Relaxed structures from a DFT study of a regular O atom near the interface of amorphous HfO2 on amorphous In2O3

They can include metastable forms and reference structures, such as a clean host or a free molecule. Learned potentials proposed many of the starting structures, and made any amorphous part.

A reaction's end (HHf40In52O158, charge +1), relaxed in r2SCAN:
251
Lattice="11 0 0 0 11 0 0 0 26.2338" pbc="T T T"
O 10.888 9.502 0.005
Hf 7.716 8.151 0.192
Hf 5.565 5.482 0.311
O 9.525 7.167 0.267
O 5.843 9.465 0.257
O 10.986 4.591 0.38
In 1.797 5.713 0.544
O 3.883 6.455 0.547
In 9.844 0.243 0.589
O 1.081 0.843 0.556
O 7.739 0.878 0.722
O 2.72 3.686 0.999
O 2.794 9.656 1.114
In 5.746 0.334 1.369
In 0.76 2.933 1.391
In 4.337 8.294 1.414
O 3.793 1.265 1.588
O 6.524 7.201 1.675
O 8.653 9.361 1.657
O 9.915 1.996 1.85
In 10.677 8.339 1.876
In 7.928 2.826 2.005
O 5.564 4.606 2.1
O 1.429 7.234 2.091
In 2.135 0.156 2.413
O 6.098 2.007 2.623
In 4.192 3.055 2.679
O 0.939 4.75 2.899
O 0.202 10.209 3.057
O 8.207 4.629 3.159
O 5.651 10.141 3.218
O 1.381 1.955 3.275
In 7.496 9.086 3.323
O 4.219 7.477 3.388
In 6.451 5.902 3.464
In 10.114 5.388 3.64
O 9.856 7.508 3.719
In 10.318 1.376 3.846
In 2.319 6.443 3.775
O 8.252 1.85 4.035
O 3.428 4.497 4.125
In 6.329 0.853 4.527
O 2.719 10.572 4.48
O 7.003 7.536 4.552
O 4.459 2.018 4.688
O 10.36 3.381 4.741
In 1.487 3.603 4.652
In 4.261 9.005 4.859
In 0.845 9.631 4.994
O 7.917 10.234 5.023
O 2.228 8.05 5.271
In 8.255 3.583 5.355
O 6.388 4.834 5.459
O 1.218 5.592 5.548
O 10.664 0.437 5.676
O 9.196 5.525 5.674
In 8.839 7.585 5.654
In 4.599 3.805 5.779
In 3.244 0.853 6.134
O 5.09 10.662 6.159
O 7.183 1.938 6.357
O 1.871 2.514 6.391
O 10.529 8.753 6.471
In 8.666 0.357 6.589
O 4.606 7.9 6.662
H 10.093 9.572 6.749
In 10.7 4.933 7.032
In 2.57 6.758 6.999
O 4.118 5.239 7.235
In 5.995 6.299 7.22
O 7.553 7.819 7.238
O 4.265 2.414 7.427
O 9.698 3.03 7.445
In 0.383 1.55 7.55
O 1.89 10.884 7.63
In 5.73 9.302 7.904
In 5.953 1.375 7.959
O 1.546 5.005 8.108
O 7.343 10.747 8.162
O 10.055 0.042 8.257
O 10.083 6.444 8.338
In 2.965 3.625 8.573
O 7.276 5.1 8.611
O 1.701 7.687 8.622
In 0.419 9.284 8.699
O 4.677 10.951 9.028
In 8.278 7.13 9.121
O 5.916 7.605 9.138
In 8.707 3.453 9.338
O 1.53 2.153 9.359
In 2.675 0.346 9.656
O 6.609 2.365 9.67
In 0.713 6.029 9.733
O 9.591 8.843 9.717
O 10.46 4.323 9.97
In 8.61 10.755 9.987
O 4.052 4.215 10.18
In 6.051 4.452 10.23
O 1.359 9.996 10.504
O 9.335 1.758 10.605
In 5.577 0.777 10.929
O 6.657 9.967 10.865
In 0.358 2.862 11.103
O 7.928 7.282 11.199
In 5.678 7.978 11.197
O 7.867 4.246 11.305
O 3.568 7.417 11.276
O 3.607 1.149 11.373
O 1.673 4.72 11.52
O 0.464 7.138 11.456
O 5.748 5.875 11.765
In 9.692 8.249 11.84
In 1.997 8.575 11.917
In 3.659 5.41 11.983
O 9.04 10.269 12.062
In 8.295 2.562 12.427
O 6.755 1.165 12.535
O 0.965 1.577 12.739
In 7.687 5.83 12.768
O 10.239 3.665 12.868
In 0.234 5.493 12.957
In 3.033 2.255 13.081
O 4.47 3.699 13.117
O 5.846 8.652 13.216
In 7.214 10.227 13.248
O 0.218 9.033 13.3
In 10.5 10.98 13.331
O 9.511 6.771 13.422
O 3.142 9.083 13.573
O 9.284 1.561 14.018
O 7.224 3.507 14.16
O 1.617 3.921 14.214
O 3.988 6.087 14.172
O 3.663 1.016 14.617
Hf 0.13 2.649 14.613
O 6.725 6.033 14.596
O 0.797 6.433 14.742
Hf 4.54 8.097 14.742
O 8.761 9.293 14.683
Hf 5.411 4.33 14.81
In 2.26 10.437 14.851
O 0.512 0.545 15.139
Hf 10.456 8.027 15.143
O 6.91 0.356 15.157
Hf 2.445 5.514 15.533
Hf 7.947 2.217 15.609
O 9.699 3.652 15.643
O 1.216 8.826 15.728
O 3.602 3.861 15.93
O 6.191 8.438 15.866
O 3.879 9.758 16.1
Hf 4.942 0.631 16.202
O 5.913 2.617 16.249
O 9.251 6.547 16.278
O 3.358 7.183 16.348
Hf 7.164 6.843 16.458
Hf 8.096 10.084 16.491
O 9.149 0.845 16.589
O 0.902 2.451 16.605
O 5.71 5.367 16.717
O 10.068 9.394 16.903
Hf 9.414 4.747 17.288
Hf 0.098 0.763 17.401
O 1.747 5.064 17.376
Hf 2.287 8.526 17.396
O 8.053 3.243 17.464
O 6.265 10.73 17.486
O 3.678 1.183 17.631
Hf 2.582 3.128 17.649
O 7.86 8.376 17.772
O 1.546 10.425 17.865
Hf 6.255 3.994 18.004
O 0.671 7.493 18.139
O 7.667 5.62 18.249
O 4.411 3.456 18.556
O 10.619 4.457 18.795
Hf 9.925 8.621 18.803
O 8.492 10.387 18.817
O 10.091 1.56 19.037
O 1.506 1.676 18.954
Hf 6.583 9.675 19.122
O 3.175 9.042 19.216
Hf 2.935 0.158 19.367
Hf 1.22 5.83 19.373
O 5.848 7.835 19.373
O 2.139 3.894 19.641
O 3.165 6.261 19.58
O 9.085 7.179 19.902
O 4.973 10.723 19.902
Hf 0.249 2.928 20.129
O 6.15 4.468 20.087
Hf 7.163 6.402 20.207
O 10.518 9.892 20.239
Hf 8.949 0.6 20.421
Hf 4.098 3.678 20.522
Hf 4.043 7.666 20.513
O 7.213 1.796 20.587
O 0.536 7.407 20.665
O 3.682 1.708 20.779
O 7.192 10.238 21.056
O 0.298 4.907 21.194
O 1.945 10.751 21.209
O 9.59 2.486 21.337
O 8.437 5.134 21.3
Hf 5.628 0.778 21.519
O 5.499 6.643 21.519
Hf 0.863 9.097 21.719
Hf 7.458 3.486 21.823
Hf 9.916 6.525 21.832
O 1.1 2.461 21.993
O 3.206 4.724 21.992
O 7.814 7.598 21.982
O 2.807 8.053 22.052
O 5.382 2.853 22.15
O 9.342 0.113 22.364
O 10.028 8.518 22.636
O 4.274 10.919 22.723
Hf 2.481 1.055 22.815
Hf 8.063 9.55 22.871
Hf 1.33 4.439 23.023
O 6.479 4.768 23.218
O 0.643 6.445 23.236
Hf 10.249 1.776 23.267
Hf 6.519 6.788 23.373
O 6.802 0.317 23.514
O 8.227 2.781 23.51
Hf 4.457 4.389 23.614
O 6.186 8.819 23.65
O 0.826 0.585 23.818
O 3.002 2.816 23.818
O 1.173 9.029 23.808
O 9.191 6.283 23.892
O 10.766 3.64 24.002
O 4.59 6.42 23.993
Hf 2.649 7.303 24.001
O 2.507 5.227 24.519
Hf 5.044 10.298 24.52
Hf 10.486 7.863 24.674
O 8.605 9.018 24.795
O 3.151 0.414 24.863
O 3.549 8.902 24.91
O 9.366 1.116 24.998
Hf 7.438 1.757 25.073
In 9.397 4.723 25.29
O 6.894 6.555 25.434
O 4.979 3.874 25.518
Hf 1.8 10.064 25.544
O 5.491 1.122 25.574
O 1.304 7.403 25.609
In 3.537 2.233 25.868
O 7.838 3.598 26.185

A reaction's end (HHf40In52O158, charge +1), relaxed in r2SCAN:
251
Lattice="11 0 0 0 11 0 0 0 26.2338" pbc="T T T"
O 0.088 4.503 0.144
O 10.903 9.471 0.06
Hf 5.326 5.497 0.169
O 9.512 7.144 0.273
Hf 7.777 8.175 0.271
O 5.822 9.492 0.278
In 9.797 0.212 0.539
O 1.127 0.821 0.538
O 7.731 0.881 0.675
O 3.732 6.537 0.664
In 1.639 5.764 0.855
O 2.781 3.686 0.982
O 2.735 9.636 1.161
In 0.773 2.892 1.301
In 5.791 0.375 1.383
In 4.365 8.369 1.451
O 3.829 1.25 1.602
O 8.709 9.478 1.664
O 9.951 1.941 1.782
In 8.023 2.884 1.944
O 6.642 7.509 1.937
O 5.576 4.795 2.012
In 10.672 8.553 2.08
O 1.253 7.267 2.374
In 2.178 0.165 2.476
O 6.133 2.168 2.489
In 4.229 3.185 2.571
O 0.827 4.665 2.638
O 8.387 4.718 2.955
O 1.417 1.982 3.261
O 0.299 10.273 3.311
O 5.851 10.302 3.303
In 6.718 5.87 3.401
In 7.505 8.955 3.358
O 4.14 7.846 3.469
O 9.534 7.569 3.623
In 10.198 5.523 3.679
In 10.348 1.369 3.797
O 8.289 1.894 3.93
In 2.406 6.762 4.017
O 3.393 4.749 4.059
In 6.414 1.095 4.444
O 4.506 2.278 4.536
In 1.496 3.741 4.468
O 2.852 10.673 4.51
O 10.39 3.416 4.647
O 6.84 7.424 4.787
In 4.47 9.274 4.966
O 8.294 9.873 5.048
O 0.911 5.731 5.192
O 6.571 4.699 5.349
In 1.031 9.913 5.436
In 8.467 3.552 5.511
O 2.346 8.186 5.625
O 10.698 0.686 5.731
In 4.615 4.042 5.66
O 9.181 5.704 5.745
In 8.987 7.87 5.7
O 5.297 0.062 6.019
In 3.39 1.127 5.994
O 2.034 2.841 6.315
O 7.567 1.797 6.372
O 10.497 9.094 6.674
In 8.913 10.971 6.667
In 6.288 6.499 6.768
O 4.83 8.291 6.833
In 10.819 5.268 6.995
O 4.395 5.566 7.056
O 1.997 0.102 7.289
O 4.459 2.636 7.302
In 3.019 7.135 7.348
In 0.482 1.83 7.35
O 9.873 3.323 7.388
O 7.713 7.922 7.374
In 6.072 1.366 7.741
O 1.748 5.232 7.976
O 7.492 10.748 8.234
O 10.314 0.335 8.417
In 3.006 3.653 8.43
In 5.932 9.265 8.363
O 7.49 5.068 8.522
O 10.31 6.707 8.487
In 0.175 8.954 8.688
O 4.641 0.048 8.825
O 1.897 7.79 8.902
H 10.12 0.863 9.231
O 1.591 2.208 9.25
In 8.304 7.022 9.182
O 5.97 7.328 9.21
In 8.792 3.474 9.271
In 2.579 0.278 9.415
O 6.576 2.368 9.541
In 0.932 5.961 9.804
O 9.43 8.924 9.823
O 10.575 4.313 9.922
In 6.087 4.536 10.019
O 4.072 4.271 10.057
In 8.361 10.712 10.214
O 1.274 9.978 10.354
O 9.356 1.689 10.508
O 6.375 9.826 10.549
In 5.476 0.826 10.707
In 0.427 2.856 11.1
O 3.521 1.005 11.234
O 7.881 4.184 11.207
In 5.66 7.807 11.233
O 7.939 7.186 11.261
O 3.557 7.318 11.306
O 1.703 4.705 11.528
O 0.464 7.121 11.473
O 5.774 5.721 11.787
In 1.997 8.597 11.776
In 9.675 8.19 11.896
In 3.696 5.306 11.978
O 6.814 0.994 12.242
O 8.827 10.14 12.191
In 8.273 2.512 12.349
O 1.024 1.66 12.759
O 10.202 3.654 12.815
In 7.73 5.681 12.774
In 3.077 2.075 12.97
In 0.249 5.474 12.995
O 4.402 3.596 13.118
O 5.772 8.606 13.184
O 0.166 9.001 13.328
In 7.031 10.197 13.346
O 9.514 6.707 13.474
O 3.072 9.014 13.519
In 10.146 10.744 13.713
O 9.235 1.564 13.979
O 7.153 3.377 14.066
O 4.016 6.018 14.2
O 1.491 4.023 14.268
O 3.67 0.911 14.566
Hf 0.121 2.624 14.56
O 6.797 5.888 14.617
Hf 4.453 8.058 14.748
O 8.759 9.295 14.736
Hf 5.374 4.266 14.801
O 0.812 6.458 14.78
In 2.2 10.375 14.783
O 6.867 0.332 15.138
O 0.49 0.519 15.138
Hf 10.462 7.934 15.207
Hf 7.925 2.212 15.599
O 9.641 3.613 15.618
Hf 2.431 5.467 15.554
O 6.152 8.361 15.797
O 1.181 8.825 15.766
O 3.562 3.79 15.912
O 3.83 9.719 16.074
Hf 4.885 0.588 16.211
O 5.89 2.588 16.229
O 9.236 6.512 16.313
O 3.324 7.169 16.346
O 9.127 0.807 16.543
Hf 7.128 6.787 16.455
O 0.873 2.42 16.581
Hf 8.06 10.057 16.554
O 5.656 5.326 16.709
O 10.038 9.367 16.951
Hf 9.379 4.698 17.292
Hf 0.088 0.727 17.402
O 1.745 5.034 17.391
Hf 2.266 8.499 17.431
O 8.014 3.199 17.466
O 6.213 10.668 17.47
O 3.629 1.135 17.621
Hf 2.545 3.082 17.647
O 7.788 8.331 17.762
O 1.519 10.379 17.904
Hf 6.222 3.968 18.009
O 0.648 7.457 18.156
O 7.629 5.58 18.252
O 4.386 3.395 18.54
O 10.599 4.418 18.781
Hf 9.916 8.578 18.844
O 8.436 10.35 18.799
O 1.476 1.634 18.941
O 10.061 1.51 19.008
Hf 6.529 9.621 19.139
O 3.162 8.988 19.252
Hf 2.903 0.103 19.4
Hf 1.201 5.791 19.395
O 5.804 7.786 19.43
O 2.115 3.848 19.628
O 3.137 6.234 19.611
O 9.036 7.149 19.912
O 4.948 10.696 19.893
Hf 0.223 2.885 20.119
O 6.101 4.446 20.089
Hf 7.117 6.369 20.258
O 10.476 9.855 20.263
Hf 8.913 0.556 20.403
Hf 4.07 3.603 20.51
O 7.174 1.744 20.556
Hf 4.011 7.607 20.598
O 0.496 7.385 20.693
O 3.634 1.645 20.795
O 7.163 10.175 21.05
O 0.289 4.885 21.176
O 1.916 10.678 21.213
O 9.56 2.437 21.291
O 8.418 5.09 21.298
Hf 5.615 0.717 21.541
O 5.475 6.62 21.626
Hf 7.431 3.434 21.796
Hf 0.836 9.047 21.786
O 3.193 4.669 21.946
Hf 9.865 6.5 21.861
O 1.078 2.412 21.966
O 7.797 7.555 21.994
O 5.36 2.798 22.133
O 2.76 7.956 22.138
O 9.297 0.071 22.339
O 10.002 8.488 22.677
O 4.244 10.836 22.709
Hf 2.467 1.009 22.813
Hf 8.036 9.512 22.89
Hf 1.292 4.404 23.012
Hf 10.221 1.721 23.229
O 6.475 4.715 23.214
O 0.501 6.368 23.313
O 8.187 2.684 23.439
O 6.761 0.253 23.473
Hf 6.616 6.711 23.487
Hf 4.427 4.345 23.572
O 6.191 8.746 23.692
O 0.798 0.517 23.775
O 2.976 2.767 23.804
O 10.677 3.61 23.885
O 8.994 6.28 23.901
O 1.159 8.947 23.884
Hf 2.641 7.25 24.126
O 4.672 6.323 24.218
O 2.542 5.191 24.403
Hf 5.04 10.249 24.528
Hf 10.465 7.825 24.742
O 3.139 0.368 24.839
O 8.605 9.028 24.831
O 9.346 1.073 24.951
O 3.553 8.859 24.976
Hf 7.412 1.746 25.056
In 9.396 4.703 25.248
O 5.479 1.084 25.536
O 4.964 3.791 25.469
O 6.837 6.572 25.619
Hf 1.798 10.051 25.596
O 1.277 7.303 25.686
In 3.526 2.17 25.867
O 7.889 3.533 26.1

A reaction's end (HHf40In52O158, charge +1), relaxed in HSE06:
251
Lattice="11 0 0 0 11 0 0 0 26.2338" pbc="T T T"
O 10.873 9.499 0.023
Hf 7.711 8.117 0.224
Hf 5.536 5.514 0.33
O 9.515 7.173 0.301
O 5.793 9.447 0.294
O 10.985 4.552 0.374
In 9.842 0.239 0.594
O 1.059 0.853 0.557
In 1.771 5.688 0.557
O 3.842 6.461 0.551
O 7.741 0.841 0.721
O 2.709 3.67 0.997
O 2.736 9.681 1.106
In 5.737 0.333 1.375
In 0.755 2.913 1.392
In 4.248 8.31 1.386
O 3.786 1.271 1.601
O 6.507 7.124 1.643
O 8.621 9.326 1.698
O 9.912 1.969 1.868
In 10.673 8.333 1.89
In 7.937 2.807 1.995
O 5.55 4.614 2.113
O 1.413 7.207 2.089
In 2.113 0.166 2.414
O 6.103 2.011 2.603
In 4.201 3.063 2.675
O 0.93 4.732 2.897
O 8.24 4.617 3.132
O 0.203 10.193 3.064
O 5.644 10.193 3.244
O 1.361 1.953 3.277
In 6.525 5.882 3.436
O 4.158 7.576 3.368
In 7.466 9.153 3.36
In 10.13 5.373 3.635
O 9.924 7.473 3.741
In 2.312 6.467 3.778
In 10.308 1.406 3.869
O 8.243 1.893 4.034
O 3.415 4.512 4.114
In 6.324 0.9 4.532
O 7.068 7.53 4.496
O 2.688 10.603 4.505
In 1.494 3.607 4.641
O 4.476 2.066 4.691
O 10.369 3.384 4.77
In 4.217 9.053 4.862
In 0.82 9.645 4.997
O 7.868 10.312 5.026
In 8.247 3.599 5.344
O 2.206 8.066 5.281
O 6.396 4.854 5.438
O 1.237 5.59 5.548
In 8.863 7.546 5.636
O 10.64 0.448 5.678
O 9.209 5.501 5.666
In 4.598 3.862 5.763
In 3.243 0.895 6.135
O 5.062 10.716 6.167
O 7.214 1.967 6.375
O 1.859 2.513 6.376
O 10.502 8.76 6.443
In 8.662 0.363 6.602
O 4.619 7.964 6.649
H 10.068 9.543 6.799
In 10.72 4.927 7.015
In 2.556 6.781 6.992
O 4.123 5.304 7.205
In 5.986 6.352 7.236
O 7.578 7.796 7.21
O 4.273 2.48 7.414
O 9.752 3.054 7.506
In 0.386 1.563 7.561
O 1.891 10.925 7.662
In 5.701 9.365 7.904
In 5.956 1.428 7.955
O 1.552 5.019 8.117
O 7.332 10.777 8.16
O 10.056 0.048 8.251
O 10.073 6.408 8.331
In 2.973 3.655 8.583
O 7.271 5.128 8.63
O 1.668 7.702 8.594
In 0.45 9.335 8.719
O 4.677 0.011 9.022
In 8.294 7.153 9.097
O 5.923 7.673 9.114
O 1.543 2.187 9.37
In 8.735 3.492 9.368
In 2.689 0.394 9.677
O 6.601 2.387 9.673
In 0.695 6.051 9.717
O 9.615 8.863 9.705
O 10.46 4.363 10.049
In 8.608 10.764 9.988
O 4.069 4.267 10.158
In 6.065 4.462 10.233
O 1.412 10.009 10.503
O 9.332 1.776 10.604
O 6.659 9.991 10.841
In 5.596 0.8 10.928
In 0.379 2.889 11.122
O 7.949 7.303 11.166
In 5.685 8.001 11.178
O 7.862 4.248 11.331
O 3.585 7.436 11.282
O 3.636 1.184 11.379
O 0.479 7.156 11.439
O 1.692 4.741 11.54
O 5.761 5.905 11.737
In 9.708 8.259 11.823
In 2.009 8.579 11.911
In 3.676 5.428 11.974
O 9.049 10.267 12.057
In 8.307 2.567 12.44
O 6.789 1.152 12.522
O 0.977 1.584 12.728
In 7.689 5.87 12.737
O 10.257 3.672 12.886
In 0.238 5.502 12.94
In 3.05 2.261 13.099
O 4.471 3.713 13.107
O 5.845 8.674 13.193
In 7.225 10.228 13.247
O 0.216 9.043 13.289
In 10.51 10.986 13.322
O 9.519 6.778 13.388
O 3.134 9.101 13.563
O 9.3 1.556 14.014
O 7.217 3.454 14.174
O 1.637 3.903 14.221
O 3.993 6.093 14.162
O 3.667 1.014 14.623
Hf 0.14 2.648 14.609
O 6.755 5.992 14.573
O 0.799 6.422 14.726
Hf 4.529 8.101 14.724
O 8.758 9.278 14.678
Hf 5.43 4.316 14.802
In 2.267 10.436 14.855
O 0.527 0.545 15.124
Hf 10.457 8.021 15.13
O 6.92 0.341 15.159
Hf 2.453 5.504 15.519
Hf 7.958 2.196 15.618
O 9.7 3.622 15.658
O 1.212 8.828 15.72
O 6.183 8.402 15.838
O 3.621 3.864 15.93
O 3.88 9.753 16.089
Hf 4.95 0.621 16.206
O 5.922 2.596 16.265
O 9.248 6.521 16.267
O 3.346 7.189 16.325
Hf 7.169 6.826 16.441
Hf 8.104 10.063 16.489
O 9.165 0.817 16.59
O 0.917 2.444 16.602
O 5.729 5.347 16.696
O 10.054 9.337 16.899
Hf 9.409 4.731 17.289
Hf 0.111 0.769 17.401
O 1.762 5.055 17.367
Hf 2.279 8.521 17.389
O 8.052 3.228 17.47
O 6.272 10.706 17.48
O 3.682 1.167 17.633
Hf 2.593 3.126 17.643
O 7.839 8.359 17.764
O 1.537 10.416 17.87
Hf 6.256 3.981 17.998
O 0.673 7.481 18.138
O 7.661 5.607 18.246
O 4.417 3.44 18.562
O 10.627 4.443 18.785
Hf 9.921 8.6 18.812
O 8.498 10.359 18.82
O 1.517 1.672 18.947
O 10.105 1.537 19.042
Hf 6.585 9.658 19.119
O 3.182 9.041 19.199
Hf 2.938 0.148 19.369
Hf 1.22 5.818 19.364
O 5.846 7.828 19.392
O 2.147 3.887 19.634
O 3.151 6.276 19.576
O 9.056 7.179 19.914
O 4.981 10.707 19.911
Hf 0.257 2.916 20.126
O 6.151 4.449 20.087
Hf 7.152 6.385 20.22
O 10.513 9.875 20.247
Hf 8.961 0.572 20.427
Hf 4.105 3.652 20.526
Hf 4.031 7.67 20.514
O 7.225 1.776 20.612
O 0.503 7.398 20.652
O 3.684 1.684 20.788
O 7.202 10.218 21.058
O 0.297 4.887 21.182
O 1.942 10.73 21.213
O 9.612 2.445 21.34
O 8.435 5.114 21.3
Hf 5.643 0.754 21.527
O 5.479 6.637 21.515
Hf 0.85 9.077 21.727
Hf 7.446 3.475 21.834
Hf 9.912 6.507 21.838
O 1.112 2.446 21.989
O 3.211 4.697 21.987
O 7.804 7.562 22.015
O 2.785 8.051 22.05
O 5.385 2.833 22.148
O 9.342 0.083 22.372
O 10.015 8.489 22.646
O 4.277 10.916 22.735
Hf 2.497 1.05 22.805
Hf 8.055 9.526 22.883
Hf 1.334 4.424 23.006
O 6.458 4.767 23.206
O 0.669 6.435 23.197
Hf 10.256 1.748 23.264
Hf 6.466 6.79 23.378
O 6.798 0.297 23.521
O 8.231 2.761 23.511
Hf 4.441 4.38 23.626
O 6.162 8.82 23.644
O 0.844 0.564 23.816
O 3.013 2.802 23.821
O 1.142 9.006 23.825
O 9.25 6.237 23.923
O 10.782 3.606 23.99
O 4.555 6.417 23.994
Hf 2.609 7.29 24.006
O 2.5 5.207 24.502
Hf 5.025 10.287 24.534
Hf 10.464 7.839 24.691
O 8.578 8.976 24.803
O 3.156 0.427 24.872
O 3.505 8.911 24.915
O 9.374 1.088 24.996
Hf 7.449 1.725 25.074
In 9.417 4.654 25.271
O 6.872 6.549 25.42
O 4.98 3.883 25.53
Hf 1.768 10.102 25.521
O 5.497 1.107 25.585
O 1.264 7.342 25.605
In 3.555 2.237 25.874
O 7.88 3.543 26.182

A reaction's end (HHf40In52O158, charge +1), relaxed in HSE06:
251
Lattice="11 0 0 0 11 0 0 0 26.2338" pbc="T T T"
O 0.089 4.487 0.139
O 10.9 9.48 0.076
Hf 5.291 5.523 0.162
O 9.509 7.15 0.286
Hf 7.791 8.163 0.302
O 5.772 9.499 0.309
O 1.116 0.853 0.534
In 9.786 0.21 0.552
O 7.729 0.865 0.678
O 3.699 6.555 0.67
In 1.606 5.765 0.873
O 2.775 3.683 0.989
O 2.686 9.677 1.149
In 0.762 2.895 1.304
In 5.79 0.389 1.389
In 4.285 8.401 1.423
O 3.835 1.266 1.609
O 8.724 9.483 1.688
O 9.945 1.927 1.798
In 8.035 2.888 1.944
O 5.561 4.829 2.009
O 6.686 7.524 1.957
In 10.69 8.575 2.104
O 1.262 7.276 2.375
In 2.164 0.198 2.47
O 6.14 2.194 2.469
In 4.236 3.214 2.557
O 0.804 4.671 2.635
O 8.41 4.731 2.912
O 1.4 2.004 3.259
O 0.313 10.289 3.324
O 5.885 10.353 3.324
In 6.759 5.875 3.367
O 4.111 7.93 3.447
In 7.507 8.984 3.372
O 9.578 7.568 3.638
In 10.197 5.526 3.689
In 10.344 1.401 3.813
O 8.282 1.928 3.948
In 2.413 6.791 4.017
O 3.382 4.781 4.057
In 6.399 1.16 4.433
O 4.507 2.336 4.519
In 1.495 3.766 4.458
O 2.843 10.72 4.509
O 10.387 3.431 4.66
O 6.857 7.428 4.746
In 4.454 9.343 4.943
O 8.33 9.85 5.069
O 0.925 5.742 5.19
O 6.585 4.721 5.331
In 1.036 9.944 5.44
In 8.478 3.571 5.545
In 4.627 4.09 5.644
O 2.35 8.212 5.614
O 10.683 0.696 5.732
O 9.207 5.707 5.742
In 9.036 7.877 5.697
O 5.284 0.136 5.993
In 3.383 1.18 5.975
O 2.016 2.849 6.295
O 7.568 1.825 6.389
In 8.897 0.001 6.662
In 6.267 6.592 6.668
O 10.543 9.086 6.68
O 4.839 8.366 6.8
In 10.844 5.277 6.991
O 4.412 5.654 6.979
O 2.009 0.143 7.273
In 0.485 1.839 7.347
O 4.457 2.689 7.283
In 3.031 7.176 7.326
O 7.743 7.881 7.345
O 9.901 3.347 7.409
In 6.056 1.389 7.732
O 1.761 5.224 7.986
O 7.484 10.755 8.22
O 10.294 0.372 8.398
In 3.003 3.65 8.443
In 5.93 9.298 8.36
O 10.31 6.687 8.497
O 7.527 5.031 8.605
In 0.175 8.927 8.688
O 4.642 0.051 8.804
O 1.896 7.772 8.873
H 10.076 0.898 9.202
In 8.289 7.006 9.165
O 5.988 7.387 9.19
O 1.611 2.209 9.252
In 8.842 3.493 9.308
In 2.589 0.283 9.395
O 6.521 2.345 9.551
In 0.939 5.965 9.803
O 9.443 8.926 9.82
O 4.081 4.293 10.041
O 10.614 4.304 9.956
In 6.1 4.475 10.043
In 8.372 10.696 10.208
O 1.314 9.957 10.315
O 9.31 1.678 10.49
O 6.39 9.842 10.539
In 5.494 0.808 10.694
In 0.491 2.886 11.128
O 3.547 0.98 11.211
O 7.952 7.184 11.242
In 5.672 7.805 11.212
O 7.882 4.151 11.251
O 3.578 7.324 11.304
O 1.717 4.744 11.539
O 0.472 7.14 11.462
In 2.013 8.59 11.748
O 5.785 5.724 11.756
In 9.676 8.187 11.894
In 3.713 5.314 11.967
O 8.807 10.128 12.202
O 6.782 0.994 12.267
In 8.272 2.477 12.361
O 1.106 1.709 12.754
O 10.227 3.636 12.815
In 7.73 5.688 12.752
In 3.155 2.025 12.952
In 0.252 5.474 13.002
O 4.399 3.6 13.106
O 5.745 8.619 13.155
O 0.12 8.987 13.35
In 7.004 10.195 13.336
O 9.515 6.681 13.448
O 3.04 9.02 13.5
In 10.084 10.696 13.782
O 9.246 1.547 13.976
O 7.142 3.316 14.089
O 4.011 6.01 14.19
O 1.464 4.052 14.292
Hf 0.136 2.614 14.539
O 3.688 0.882 14.565
O 6.803 5.841 14.593
Hf 4.429 8.047 14.724
O 8.732 9.256 14.749
Hf 5.385 4.238 14.797
O 0.816 6.465 14.782
In 2.194 10.368 14.776
O 6.875 0.297 15.148
O 0.494 0.511 15.113
Hf 10.46 7.914 15.211
Hf 2.433 5.455 15.548
Hf 7.932 2.18 15.608
O 9.644 3.567 15.633
O 6.124 8.31 15.76
O 1.168 8.837 15.771
O 3.568 3.78 15.908
O 3.814 9.706 16.069
Hf 4.889 0.566 16.221
O 5.892 2.554 16.245
O 9.217 6.47 16.3
O 3.31 7.168 16.327
Hf 7.119 6.76 16.439
O 9.145 0.76 16.54
O 0.897 2.402 16.569
Hf 8.058 10.02 16.567
O 5.667 5.292 16.691
O 10.007 9.276 16.957
Hf 9.371 4.67 17.288
Hf 0.101 0.738 17.402
O 1.762 5.018 17.392
Hf 2.268 8.504 17.417
O 8.011 3.173 17.47
O 6.215 10.643 17.477
O 3.626 1.109 17.624
Hf 2.556 3.072 17.641
O 7.728 8.305 17.755
O 1.494 10.367 17.928
Hf 6.223 3.945 18.006
O 7.619 5.556 18.248
O 0.664 7.44 18.151
O 4.392 3.371 18.544
O 10.605 4.404 18.77
O 8.446 10.307 18.809
O 1.482 1.631 18.937
Hf 9.942 8.553 18.873
O 10.069 1.494 19.009
Hf 6.531 9.598 19.145
O 3.163 8.982 19.246
Hf 2.901 0.091 19.409
Hf 1.206 5.777 19.38
O 5.792 7.778 19.464
O 2.121 3.837 19.623
O 3.13 6.235 19.619
O 9.003 7.153 19.918
O 4.951 10.679 19.905
Hf 0.228 2.877 20.116
O 6.096 4.432 20.089
Hf 7.101 6.354 20.27
O 10.48 9.854 20.279
Hf 8.923 0.534 20.409
Hf 4.072 3.584 20.51
O 7.184 1.731 20.576
Hf 4 7.603 20.607
O 0.455 7.39 20.669
O 3.636 1.626 20.803
O 7.17 10.167 21.055
O 0.291 4.877 21.163
O 1.917 10.664 21.227
O 9.578 2.405 21.293
O 8.411 5.079 21.3
Hf 5.625 0.701 21.544
O 5.459 6.61 21.643
Hf 7.42 3.426 21.807
Hf 0.825 9.035 21.794
O 3.195 4.649 21.937
Hf 9.853 6.494 21.864
O 1.085 2.405 21.967
O 7.787 7.535 22.016
O 5.361 2.789 22.129
O 2.734 7.95 22.14
O 9.298 0.055 22.348
O 9.99 8.471 22.681
O 4.249 10.84 22.722
Hf 2.482 1.014 22.809
Hf 8.029 9.502 22.904
Hf 1.292 4.401 22.993
Hf 10.226 1.705 23.231
O 6.467 4.711 23.219
O 0.501 6.367 23.287
O 8.193 2.667 23.438
O 6.759 0.239 23.483
Hf 6.599 6.71 23.504
Hf 4.416 4.346 23.572
O 6.18 8.744 23.701
O 0.817 0.511 23.784
O 2.983 2.768 23.808
O 10.684 3.596 23.874
O 9.009 6.258 23.921
O 1.133 8.937 23.897
Hf 2.611 7.254 24.135
O 4.664 6.322 24.242
O 2.542 5.196 24.369
Hf 5.032 10.25 24.543
O 3.151 0.39 24.845
Hf 10.448 7.812 24.75
O 8.595 9.008 24.837
O 9.355 1.056 24.956
O 3.517 8.877 24.979
Hf 7.424 1.729 25.06
In 9.411 4.665 25.233
O 5.487 1.087 25.542
O 4.951 3.807 25.476
O 6.821 6.581 25.634
Hf 1.767 10.101 25.573
O 1.246 7.26 25.679
In 3.537 2.182 25.874
O 7.922 3.504 26.098
